Relaxed surfaces of SiB6 (R-3m)

Miller indices refer to the conventional cell with roughly a = 6.1 Å, c = 12.1 Å. A slab's termination, or an adsorbate's site, needn't be the most stable one. Unless it was free, the lattice is the bulk crystal's, which may come from another functional.

A (10-14) slab (60 B and 10 Si atoms, net moment 2.2 μB), relaxed in r2SCAN with the first 22 atoms held:
70
Lattice="6.1227 0 0 0 8.1186 0 0 0 25.7652" pbc="T T F"
B 0 2.671 10.751
B 1.679 6.975 10.896
B 4.444 6.975 10.896
B 3.061 7.999 11.085
B 3.061 4.889 12.073
B 1.679 5.913 12.263
B 4.444 5.913 12.263
B 0 2.099 12.407
B 2.099 7.624 12.539
B 4.024 7.624 12.539
Si 3.061 3.002 12.672
Si 0 5.269 13.093
B 0.962 0.647 13.227
B 5.16 0.647 13.227
B 3.061 6.172 13.358
B 1.383 2.358 13.503
B 4.74 2.358 13.503
B 0 3.381 13.692
B 0 0.272 14.68
B 1.383 1.296 14.869
B 4.74 1.296 14.869
B 3.061 5.6 15.014
B 3.061 7.872 7.093
B 2.18 1.028 7.318
B 3.943 1.028 7.318
B 0 3.286 7.582
B 1.626 7.431 7.553
B 4.497 7.431 7.553
Si 0 6.536 7.889
B 0.951 1.947 8.003
B 5.172 1.947 8.003
Si 3.061 4.592 7.974
B 3.061 6.503 8.045
B 1.412 3.648 8.365
B 4.711 3.648 8.365
B 0 4.675 8.567
B 0 1.433 9.468
B 1.401 2.468 9.69
B 4.721 2.468 9.69
B 3.061 6.527 9.833
B 0.935 4.168 10.009
B 5.187 4.168 10.009
Si 0 7.652 10.007
Si 3.061 1.758 10.463
B 2.08 5.256 10.69
B 4.042 5.256 10.69
B 0.981 3.014 15.075
B 5.142 3.014 15.075
Si 0 6.513 15.303
Si 3.061 0.619 15.759
B 2.126 4.102 15.756
B 3.997 4.102 15.756
B 0 1.744 15.932
B 1.66 5.803 16.075
B 4.463 5.803 16.075
B 3.061 6.837 16.297
B 3.061 3.596 17.198
B 1.649 4.623 17.4
B 4.473 4.623 17.4
B 0 1.768 17.72
Si 0 3.679 17.791
B 2.11 6.323 17.762
B 4.012 6.323 17.762
Si 3.061 1.735 17.876
B 1.435 0.839 18.213
B 4.687 0.839 18.213
B 3.061 4.985 18.183
B 0.882 7.243 18.447
B 5.241 7.243 18.447
B 0 0.398 18.672

A (02-21) slab (48 B and 8 Si atoms, net moment 1.1 μB), relaxed in r2SCAN with the first 21 atoms held:
56
Lattice="6.1227 0 0 -3.0613 8.1754 0 0 0 24.074" pbc="T T F"
Si 0 1.226 10.307
B 3.061 2.311 10.372
B -0.962 4.583 10.481
B 0.962 4.583 10.481
B -1.383 6.344 10.623
B 1.383 6.344 10.623
B 0 7.467 10.551
B -1.383 5.346 12.037
B 1.383 5.346 12.037
B 0 4.223 12.109
B -0.962 7.107 12.178
B 0.962 7.107 12.178
B 0 1.203 12.287
Si 3.061 2.289 12.353
Si 3.061 4.74 12.895
B 0 5.826 12.961
B 0 2.806 13.139
B -2.099 8.098 13.07
B 2.099 8.098 13.07
B 1.383 1.683 13.211
B 4.74 1.683 13.211
B 3.055 2.43 7.332
B -1.678 6.753 7.276
B 0.776 0.137 7.511
B 2.84 6.932 7.533
B 5.178 0.183 7.585
Si -0.005 3.732 7.56
Si 0.041 5.996 7.575
B 3.496 5.476 7.762
B 3.901 1.107 7.982
B 2.074 1.167 7.975
B 4.472 2.826 8.075
B 1.669 2.93 8.065
B 3.121 3.956 8.19
B 4.449 1.82 9.521
B 1.643 1.892 9.521
B 3.026 0.747 9.579
B 2.113 3.604 9.669
B 4.046 3.561 9.673
B 0.019 5.87 9.66
Si 3.041 7.002 9.754
B 3.062 7.673 14.648
B 1.414 0.649 14.659
B 4.71 0.649 14.66
B 3.064 4.545 14.714
B 0.938 2.409 14.821
B 5.185 2.409 14.82
Si 0.001 5.724 15.066
Si 0.001 7.972 15.168
B 0.001 1.084 15.361
B 3.062 6.115 15.431
B 2.18 3.371 15.585
B 3.945 3.37 15.586
B -1.702 5.031 15.692
B 1.705 5.032 15.69
B 3.062 4.571 16.526

A (10-11) slab (36 B and 6 Si atoms, net moment 1.8 μB), relaxed in r2SCAN with the first 14 atoms held:
42
Lattice="5.3314 0 0 -1.8157 5.0127 0 0 0 27.2481" pbc="T T F"
Si 2.576 1.933 11.708
B -0.275 3.932 12.035
B -1.745 4.963 12.299
B 1.629 0.546 12.759
B 3.557 3.295 12.759
B -0.275 2.756 13.559
B 0.831 4.332 13.559
B 0.159 1.064 13.689
B 2.569 4.501 13.689
B 1.658 0.526 14.489
B 3.586 3.274 14.489
B -0.186 3.87 14.949
B -1.657 4.901 15.213
Si 2.64 1.888 15.54
Si 3.501 1.284 7.152
B 1.682 2.559 7.341
B 0.2 3.599 7.561
B -0.023 2.003 7.819
B 1.625 4.352 7.819
B 1.477 1.451 8.748
B 2.655 3.13 8.748
B -0.926 3.247 8.829
B 0.148 4.777 8.829
B 0.039 1.984 9.662
B 1.664 4.301 9.662
B 1.614 2.607 10.111
B 0.178 3.614 10.363
Si 4.418 0.64 10.737
Si 0.797 3.18 16.511
B 5.037 0.206 16.885
B 3.601 1.213 17.137
B -0.154 1.837 17.586
B 1.736 4.532 17.586
B 0.81 0.574 18.419
B 3.252 4.056 18.419
B 2.561 0.69 18.5
B 3.739 2.37 18.5
B -0.093 1.818 19.429
B 1.775 4.481 19.429
B 5.015 0.222 19.687
B 3.533 1.261 19.907
Si 1.715 2.536 20.097

A (11-20) slab (48 B and 8 Si atoms, net moment 2.4 μB), relaxed in r2SCAN with the first 20 atoms held:
56
Lattice="5.3314 0 0 -1.7 7.9386 0 0 0 25.9654" pbc="T T F"
Si 0.94 0.832 11.6
B -0.041 2.553 11.6
B 2.685 3.863 11.6
B 0.946 4.076 11.6
B 3.673 5.386 11.6
Si 2.692 7.106 11.6
B 3.79 2.615 12.562
B -0.159 5.324 12.562
B -0.071 3.593 12.983
B 3.702 4.345 12.983
B 1.886 0.376 13.279
B 1.745 7.563 13.279
B 3.357 1.354 13.699
B 0.275 6.584 13.699
B 4.462 0.107 14.661
B 1.857 1.417 14.661
Si 0.876 3.137 14.661
Si 2.755 4.802 14.661
B 1.774 6.522 14.661
B -0.831 7.832 14.661
B 2.041 0.649 7.276
B 1.757 7.832 7.262
B 0.39 7.017 7.734
B 3.499 1.565 7.841
B 4.166 3.206 7.751
Si 2.73 4.625 8.345
Si 0.785 3.296 8.399
B 1.905 6.56 8.406
B 0.903 0.049 8.535
B 4.525 0.193 8.575
B 1.846 1.583 8.655
B 0.328 6.602 9.484
B 3.35 1.357 9.629
B 1.798 7.536 9.916
B 1.904 0.385 9.961
B -0.12 3.573 10.225
B 3.653 4.34 10.183
B -0.172 5.302 10.59
B 3.768 2.626 10.719
B 0.242 6.601 15.544
B 3.344 1.308 15.677
B 1.811 0.364 16.124
B 1.729 7.505 16.107
B -0.054 3.576 16.255
B 3.736 4.371 16.292
B -0.133 5.33 16.631
B 3.876 2.64 16.714
B 2.608 3.883 17.527
B 0.988 4.098 17.516
Si 0.341 0.729 17.622
B -0.066 2.7 17.88
Si 2.393 6.708 17.926
B 3.906 5.244 17.957
B 0.446 5.596 18.262
B 3.786 3.39 18.431
B -0.15 4.189 18.856

A (01-12) slab (36 B and 6 Si atoms, net moment 0.1 μB), relaxed in r2SCAN with the first 17 atoms held:
42
Lattice="5.3314 0 0 0 6.1227 0 0 0 25.6279" pbc="T T F"
B 3.586 1.679 10.829
B 3.586 4.444 10.829
B 0.831 3.061 11.099
B 2.569 3.061 11.312
B 5.145 1.679 11.581
B 5.145 4.444 11.581
Si 0.76 0 12.038
B 3.675 2.099 12.56
B 5.174 3.061 12.622
B 3.675 4.024 12.56
B 1.741 0 13.758
B 3.241 0.962 13.82
B 3.241 5.16 13.82
Si 0.824 3.061 14.342
B 1.771 1.383 14.799
B 1.771 4.74 14.799
B 4.346 0 15.068
B 0.706 0.001 7.099
B 2.787 6.114 7.444
B 4.451 6.114 7.385
B 1.732 1.299 7.709
B 1.725 4.814 7.71
Si 2.247 3.058 8.219
B 0.337 0.946 8.728
B 0.328 5.179 8.726
B 1.745 6.117 8.862
B 3.51 3.061 9.762
B 5.035 2.13 9.858
B 5.033 3.993 9.858
Si 2.606 0 10.695
B 0.787 0 15.256
B 3.354 1.411 15.594
B 3.354 4.711 15.594
B 1.875 0.865 16.454
B 1.875 5.257 16.453
B 3.418 0 16.623
Si 3.731 3.061 16.7
Si 5.203 6.121 17.549
B 0.97 1.637 17.672
B 0.144 3.06 17.731
B 1.798 3.059 17.707
B 0.971 4.482 17.67

A (01-15) slab (60 B and 10 Si atoms), relaxed in r2SCAN with the first 27 atoms held:
70
Lattice="6.1227 0 0 3.0613 9.6967 0 0 0 24.4633" pbc="T T F"
Si 6.123 0.58 10.445
B 1.679 1.631 10.416
B 4.444 1.631 10.416
B 1.679 3.361 10.368
B 4.444 3.361 10.368
B 4.024 7.284 11.056
B 8.222 7.284 11.056
B 3.061 4.091 11.225
B 3.061 1.178 11.354
B 3.061 8.678 11.613
B 3.061 5.765 11.742
B 2.099 2.572 11.911
B 4.024 2.572 11.911
Si 6.123 9.276 12.522
Si 6.123 5.445 12.628
B 4.444 6.495 12.599
B 7.801 6.495 12.599
B 4.444 8.225 12.551
B 7.801 8.225 12.551
B 0.962 2.451 13.238
B 5.16 2.451 13.238
B 3.061 8.955 13.407
B 3.061 6.042 13.536
B 6.123 3.845 13.795
B 6.123 0.932 13.925
B 4.024 7.436 14.093
B 8.222 7.436 14.093
B 6.123 3.909 7.471
B 6.123 8.07 7.52
B 0.841 2.6 7.881
B 5.282 2.6 7.881
B 6.123 5.399 7.926
Si 3.061 9.155 8.041
B 4.713 8.227 8.199
B 7.532 8.227 8.199
B 4.788 6.521 8.31
B 7.457 6.521 8.31
B 6.123 1.293 8.416
Si 3.061 5.557 8.505
B 2.187 2.343 8.911
B 3.936 2.343 8.911
B 6.123 8.962 9.071
B 3.061 3.819 9.413
B 6.123 6.118 9.42
B 3.061 0.912 9.576
B 5.142 7.498 9.767
B 7.103 7.498 9.767
Si 6.123 4.219 9.902
B 1.397 3.414 14.671
B 4.726 3.414 14.671
B 1.383 1.699 14.837
B 4.739 1.699 14.837
Si 3.061 4.461 14.781
Si 3.061 0.659 14.913
B 5.245 7.193 15.3
B 7.001 7.193 15.3
B 6.123 4.161 15.472
B 6.123 1.3 15.84
B 6.123 8.608 15.823
B 6.123 5.762 16.015
B 5.24 2.809 16.239
B 7.005 2.809 16.239
B 4.696 8.138 16.637
B 7.549 8.138 16.637
Si 3.061 9.197 16.613
B 4.814 6.402 16.836
B 7.432 6.402 16.836
B 2.285 3.252 17.007
B 3.838 3.252 17.007
Si 3.061 5.361 17.132

A (11-23) slab (60 B and 10 Si atoms, net moment 2.1 μB), relaxed in r2SCAN with the first 26 atoms held:
70
Lattice="5.3314 0 0 -1.8157 10.0051 0 0 0 25.6697" pbc="T T F"
B 3.586 1.459 10.727
B 3.675 5.613 10.816
B 3.241 8.924 10.759
Si 0.76 3.48 11.17
B -0.186 1.758 11.417
B 0.831 0.297 11.523
B 2.569 0.382 11.718
B 1.771 8.926 11.824
Si 0.824 7.204 12.071
B 3.241 5.07 12.424
B 3.675 1.76 12.482
B 3.329 9.224 12.514
B 1.741 4.162 12.749
B -0.157 0.901 12.921
B 3.241 3.303 13.188
B 1.771 5.844 13.156
B 1.859 9.998 13.245
Si -1.055 7.865 13.599
B 3.329 6.143 13.846
B 4.346 4.682 13.952
B 0.754 4.766 14.147
B 1.771 3.306 14.253
Si 0.824 1.584 14.5
B 3.329 3.604 14.943
B 1.859 6.145 14.911
B 1.425 9.455 14.853
B 0.062 0.258 6.641
B 0.678 1.688 6.81
Si 2.675 8.766 7.404
B 1.346 0.478 7.761
B -0.242 6.267 7.765
B 0.209 3.013 7.915
B 3.654 5.495 7.997
B 1.69 2.11 8.051
B 3.607 7.152 8.203
B -0.207 4.624 8.301
B 0.075 1.489 8.637
Si 0.746 9.181 8.648
B -0.148 7.452 8.981
Si 3.306 2.59 9.106
B 0.867 5.964 9.119
B 2.598 6.026 9.268
B 3.602 4.528 9.353
B 3.684 7.394 10.036
B 5.061 0.63 10.094
B -0.127 4.853 10.086
B 1.714 9.777 10.312
B -0.148 6.55 10.489
B -0.083 8.519 15.181
B 3.385 5.292 15.357
B 1.711 0.21 15.584
B 1.855 4.434 15.575
B 1.416 7.674 15.634
B 3.313 0.535 16.316
B 2.502 9.043 16.402
Si 3.61 2.474 16.563
B -1.098 9.105 16.551
B -0.084 7.617 16.689
B 1.509 3.575 17.033
Si -0.977 5.887 17.021
B 1.792 0.44 17.369
B 1.493 7.917 17.467
B -0.106 2.954 17.619
B 1.446 9.574 17.672
B 1.375 2.05 17.755
B 0.238 4.585 17.909
B 0.01 8.802 17.904
Si 2.425 6.302 18.266
B 0.907 3.375 18.859
B 1.522 4.806 19.029
